Relaxed surfaces of Ti3PO2 (P-3m1)

Miller indices refer to the conventional cell with roughly a = 3.2 Å, c = 8.0 Å. A slab's termination, or an adsorbate's site, needn't be the most stable one. Unless it was free, the lattice is the bulk crystal's, which may come from another functional.

A (10-12) slab with Cl added as an adsorbate (1 Cl, 16 O, 8 P and 24 Ti atoms, net moment 1.1 μB), relaxed in r2SCAN with the first 24 atoms held:
49
Lattice="6.3588 0 0 0.0035 9.6965 0 0 0 21.8565" pbc="T T F"
P 0.048 3.436 5.993
P 3.228 3.436 5.993
O 0.177 0 6.098
O 3.357 0 6.098
Ti 1.664 1.505 6.28
Ti 4.843 1.505 6.28
O 0.105 6.763 6.396
O 3.284 6.763 6.396
Ti 1.84 8.317 6.453
Ti 5.019 8.317 6.453
Ti 1.613 5.191 6.632
Ti 4.792 5.191 6.632
O 1.559 7.981 8.431
O 4.738 7.981 8.431
Ti 3.135 9.521 8.367
Ti 6.314 9.521 8.367
P 1.553 1.684 8.545
P 4.732 1.684 8.545
Ti 3.144 6.532 8.545
Ti 6.324 6.532 8.545
Ti 3.154 3.544 8.723
Ti 6.334 3.544 8.723
O 1.551 5.083 8.659
O 4.73 5.083 8.659
P 3.196 0.077 10.808
P 6.318 0.119 10.831
O 3.004 3.641 10.781
Ti 4.738 4.819 10.779
Ti 1.559 5.269 10.819
O 3.265 6.487 10.761
O 6.211 6.494 10.837
O 0.117 3.584 10.879
Ti 1.65 1.953 11.042
Ti 4.7 2.079 11.027
Ti 1.564 7.994 11.25
Ti 4.76 7.985 11.29
Ti 3.245 3.293 12.821
O 1.685 4.884 12.768
O 4.637 4.913 12.774
Ti 3.116 6.542 12.937
Ti 6.324 3.397 12.979
Ti 3.162 0.298 13.14
Ti 6.32 0.382 13.14
Ti 0.032 6.364 13.069
O 1.617 1.926 13.158
O 4.755 1.871 13.208
P 1.534 8.239 13.746
P 4.781 8.18 13.741
Cl 6.346 4.614 15.107

A (10-12) slab with C added as an adsorbate (1 C, 16 O, 8 P and 24 Ti atoms), relaxed in RPBE with the first 24 atoms held:
49
Lattice="6.405 0 0 0.0014 9.7782 0 0 0 21.9135" pbc="T T F"
P 1.553 1.896 5.982
P 4.755 1.896 5.982
O 1.359 8.168 6.068
O 4.562 8.168 6.068
Ti 3.137 9.75 6.276
Ti 6.339 9.75 6.276
O 1.467 5.242 6.361
O 4.67 5.242 6.361
Ti 2.872 6.796 6.473
Ti 6.074 6.796 6.473
Ti 3.199 3.659 6.63
Ti 6.401 3.659 6.63
O 3.202 6.521 8.45
O 6.405 6.521 8.45
Ti 1.602 8.055 8.384
Ti 4.804 8.055 8.384
P 3.202 0.168 8.565
P 6.404 0.168 8.565
Ti 1.601 5.058 8.565
Ti 4.804 5.058 8.565
Ti 1.601 2.06 8.745
Ti 4.803 2.06 8.745
O 3.202 3.594 8.679
O 6.405 3.594 8.679
O 4.796 4.987 10.796
O 1.51 5.152 10.755
P 4.689 8.36 10.835
O 1.505 2.048 10.908
O 4.786 2.132 10.902
Ti 3.046 3.616 10.894
P 1.574 8.3 10.872
Ti 0.076 3.599 10.974
Ti 6.399 0.356 11.143
Ti 3.058 0.482 11.095
Ti 3.146 6.507 11.328
Ti 6.282 6.564 11.314
Ti 5.037 1.816 12.915
Ti 1.741 1.712 13.018
O 3.105 3.368 12.995
Ti 1.442 4.941 12.968
Ti 4.594 4.97 12.983
O 0.01 3.348 13.088
O 3.463 0.58 13.21
Ti 4.776 8.719 13.187
Ti 1.357 8.4 13.292
C 6.368 0.319 13.44
P 6.202 6.633 13.831
P 3.104 6.7 13.826
O 1.084 0.365 14.351

A (10-12) slab with C added as an adsorbate (1 C, 16 O, 8 P and 24 Ti atoms), relaxed in RPBE with the first 24 atoms held:
49
Lattice="6.405 0 0 0.0014 9.7782 0 0 0 21.9135" pbc="T T F"
P 1.553 1.896 5.982
P 4.755 1.896 5.982
O 1.359 8.168 6.068
O 4.562 8.168 6.068
Ti 3.137 9.75 6.276
Ti 6.339 9.75 6.276
O 1.467 5.242 6.361
O 4.67 5.242 6.361
Ti 2.872 6.796 6.473
Ti 6.074 6.796 6.473
Ti 3.199 3.659 6.63
Ti 6.401 3.659 6.63
O 3.202 6.521 8.45
O 6.405 6.521 8.45
Ti 1.602 8.055 8.384
Ti 4.804 8.055 8.384
P 3.202 0.168 8.565
P 6.404 0.168 8.565
Ti 1.601 5.058 8.565
Ti 4.804 5.058 8.565
Ti 1.601 2.06 8.745
Ti 4.803 2.06 8.745
O 3.202 3.594 8.679
O 6.405 3.594 8.679
O 1.615 4.974 10.621
Ti 3.308 3.739 10.799
Ti 3.059 6.579 10.811
P 1.323 8.33 10.83
O 4.74 2.079 10.905
O 1.62 2.184 10.862
P 5.116 8.078 10.872
O 5.113 4.934 10.95
Ti 3.303 9.676 10.985
Ti 0.014 0.656 11.238
Ti 0.061 3.394 11.478
Ti 0.32 6.27 11.71
O 2.967 3.693 12.776
Ti 2.332 1.845 12.971
Ti 4.512 5.098 12.989
O 3.148 0.044 13.11
Ti 4.509 8.2 13.16
Ti 1.331 8.742 13.168
P 2.528 6.54 13.307
O 5.937 9.678 13.378
O 5.6 3.497 13.454
Ti 1.151 4.256 13.802
Ti 6.18 1.748 13.921
P 6.136 6.592 14.179
C 1.434 2.359 14.63

A (10-12) slab (16 O, 8 P and 24 Ti atoms), relaxed in RPBE with the first 24 atoms held:
48
Lattice="6.405 0 0 0.0014 9.7782 0 0 0 21.9135" pbc="T T F"
P 1.553 1.896 5.982
P 4.755 1.896 5.982
O 1.359 8.168 6.068
O 4.562 8.168 6.068
Ti 3.137 9.75 6.276
Ti 6.339 9.75 6.276
O 1.467 5.242 6.361
O 4.67 5.242 6.361
Ti 2.872 6.796 6.473
Ti 6.074 6.796 6.473
Ti 3.199 3.659 6.63
Ti 6.401 3.659 6.63
O 3.202 6.521 8.45
O 6.405 6.521 8.45
Ti 1.602 8.055 8.384
Ti 4.804 8.055 8.384
P 3.202 0.168 8.565
P 6.404 0.168 8.565
Ti 1.601 5.058 8.565
Ti 4.804 5.058 8.565
Ti 1.601 2.06 8.745
Ti 4.803 2.06 8.745
O 3.202 3.594 8.679
O 6.405 3.594 8.679
O 4.667 2.137 10.815
O 1.5 5.036 10.839
O 4.865 5.018 10.82
P 4.796 8.362 10.824
O 1.767 2.092 10.931
Ti 0.012 3.327 10.944
Ti 3.197 3.727 10.891
P 1.489 8.411 10.886
Ti 0.016 0.631 10.956
Ti 3.231 0.446 11.179
Ti 6.319 6.536 11.333
Ti 3.07 6.649 11.294
Ti 2.176 1.776 13.044
O 0.093 3.309 13.034
O 3.097 3.588 12.968
Ti 1.423 5.058 13.027
Ti 4.476 5.145 12.994
Ti 4.539 8.509 13.163
Ti 1.186 8.716 13.28
O 3.98 0.768 13.354
Ti 5.818 1.47 13.405
P 6.164 6.747 13.835
P 2.891 6.856 13.835
O 1.013 0.714 14.24

A (10-12) slab (16 O, 8 P and 24 Ti atoms), relaxed in RPBE with the first 24 atoms held:
48
Lattice="6.405 0 0 0.0014 9.7782 0 0 0 21.9135" pbc="T T F"
P 1.553 1.896 5.982
P 4.755 1.896 5.982
O 1.359 8.168 6.068
O 4.562 8.168 6.068
Ti 3.137 9.75 6.276
Ti 6.339 9.75 6.276
O 1.467 5.242 6.361
O 4.67 5.242 6.361
Ti 2.872 6.796 6.473
Ti 6.074 6.796 6.473
Ti 3.199 3.659 6.63
Ti 6.401 3.659 6.63
O 3.202 6.521 8.45
O 6.405 6.521 8.45
Ti 1.602 8.055 8.384
Ti 4.804 8.055 8.384
P 3.202 0.168 8.565
P 6.404 0.168 8.565
Ti 1.601 5.058 8.565
Ti 4.804 5.058 8.565
Ti 1.601 2.06 8.745
Ti 4.803 2.06 8.745
O 3.202 3.594 8.679
O 6.405 3.594 8.679
O 4.803 4.816 10.546
O 1.599 4.83 10.557
Ti 1.608 9.755 10.674
O 1.606 2.227 10.888
O 4.807 2.269 10.967
P 0.002 7.985 11.083
P 3.209 7.986 11.072
Ti 4.811 0.057 11.249
Ti 0.004 3.735 11.268
Ti 3.201 3.735 11.267
Ti 4.805 6.321 11.838
Ti 1.605 6.31 11.887
Ti 1.605 1.592 12.856
Ti 4.814 2.026 12.989
O 0.147 2.948 13.315
O 3.067 2.942 13.31
O 4.8 0.086 13.46
Ti 0.043 8.542 13.482
Ti 3.159 8.539 13.477
Ti 3.265 4.954 13.727
Ti 6.347 4.957 13.732
O 1.603 0.042 13.956
P 4.805 6.801 14.347
P 1.604 6.688 14.394

A (10-12) slab with C added as an adsorbate (1 C, 16 O, 8 P and 24 Ti atoms), relaxed in RPBE with the first 24 atoms held:
49
Lattice="6.405 0 0 0.0014 9.7782 0 0 0 21.9135" pbc="T T F"
P 1.553 1.896 5.982
P 4.755 1.896 5.982
O 1.359 8.168 6.068
O 4.562 8.168 6.068
Ti 3.137 9.75 6.276
Ti 6.339 9.75 6.276
O 1.467 5.242 6.361
O 4.67 5.242 6.361
Ti 2.872 6.796 6.473
Ti 6.074 6.796 6.473
Ti 3.199 3.659 6.63
Ti 6.401 3.659 6.63
O 3.202 6.521 8.45
O 6.405 6.521 8.45
Ti 1.602 8.055 8.384
Ti 4.804 8.055 8.384
P 3.202 0.168 8.565
P 6.404 0.168 8.565
Ti 1.601 5.058 8.565
Ti 4.804 5.058 8.565
Ti 1.601 2.06 8.745
Ti 4.803 2.06 8.745
O 3.202 3.594 8.679
O 6.405 3.594 8.679
O 1.619 4.865 10.594
O 4.801 4.857 10.564
Ti 1.587 9.713 10.649
O 1.63 2.206 10.847
O 4.816 2.262 10.921
P 3.265 8.014 10.932
Ti 4.941 0.047 11.139
Ti 3.213 3.714 11.24
P 0.043 7.886 11.156
Ti 6.397 3.786 11.252
Ti 4.742 6.324 11.945
Ti 1.732 6.307 11.991
Ti 1.564 1.534 12.794
Ti 4.854 2.054 12.923
O 3.024 2.811 13.232
O 0.184 2.904 13.271
Ti 3.151 8.785 13.333
O 4.82 0.101 13.381
Ti 0.059 8.579 13.486
Ti 6.323 4.839 13.716
C 3.185 6.744 13.654
Ti 3.384 4.695 13.819
O 1.576 0.067 14.015
P 4.851 6.784 14.507
P 1.548 6.609 14.589
